Hf2NSe (P63/mmc)

Hf2NSe was built from Hf2CSe (P63/mmc; itself a constructed crystal) by replacing C by N.

Method
Structure relaxed by r2SCAN in our DFT code. Relaxed separately: PBEsol (our DFT code).

Computing times, on virtual CPUs of a shared AMD EPYC server
Method | k-points | One run
r2SCAN (our DFT code) | 14×14×3 | 70 s on 1 CPU
PBEsol (our DFT code) | 14×14×3 | 34 s on 1 CPU
SCAN+rVV10 (VASP) | 14×14×3 | not given
SCAN (VASP) | 14×14×3 | not given
HSE06 (our DFT code) | 11×11×3 | 48 s on 8 CPUs
HSE12s+SOC (our DFT code) | 11×11×3 | 1.9 min on 16 CPUs
One run is the wall time to compute the 8-atom cell from scratch, at fixed geometry with those k-points, plus any analysis of its bands, orbitals and charges, which differs between methods.

The resistivity is only the part that phonons cause in a perfect, ordered crystal, by the Boltzmann equation with harmonic phonons and no thermal expansion. In tests, half of 74 compounds measured 1.1 to 2 times r2SCAN's value, or 1.2 to 2.1 times PBEsol's, in part from their defects. A quarter measured more, carbides often several times as much, and a few about a third less than was computed. Spin-orbit coupling is left out, and can matter with Hf: in tests with Ta, W, Re, Ir and Pt, leaving it out put the resistivity 4 to 36% low. The mean over directions is the inverse of the mean conductivity, and is near a polycrystal's value.

Structure
The crystal is hexagonal (P63/mmc). Its primitive cell in JSON:
{"lattice_angstrom": [[3.419, 0.0, 0.0], [-1.7095, 2.961, 0.0], [0.0, 0.0, 12.1786]], "species": ["N", "N", "Se", "Se", "Hf", "Hf", "Hf", "Hf"], "fractional": [[0.0, 0.0, 0.0], [0.0, 0.0, 0.5], [0.3333, 0.6667, 0.25], [0.6667, 0.3333, 0.75], [0.3333, 0.6667, 0.5913], [0.6667, 0.3333, 0.4087], [0.6667, 0.3333, 0.0913], [0.3333, 0.6667, 0.9087]]}

Stability
At 0 K, r2SCAN finds no imaginary vibration in a supercell of 256 atoms.

Properties
Formation energy (eV/atom): r2SCAN gives −1.455, PBEsol gives −1.459
Volume per atom (Å³): r2SCAN gives 15.41, PBEsol gives 15.00
Resistivity from phonons at 300 K (mean over directions), in μΩ cm: r2SCAN gives 39.1, PBEsol gives 26.6
Bulk modulus (GPa): PBEsol gives 178

It has no band gap in r2SCAN, and the states at the Fermi level are mainly Hf d. It has none in HSE06 or HSE12s+SOC either.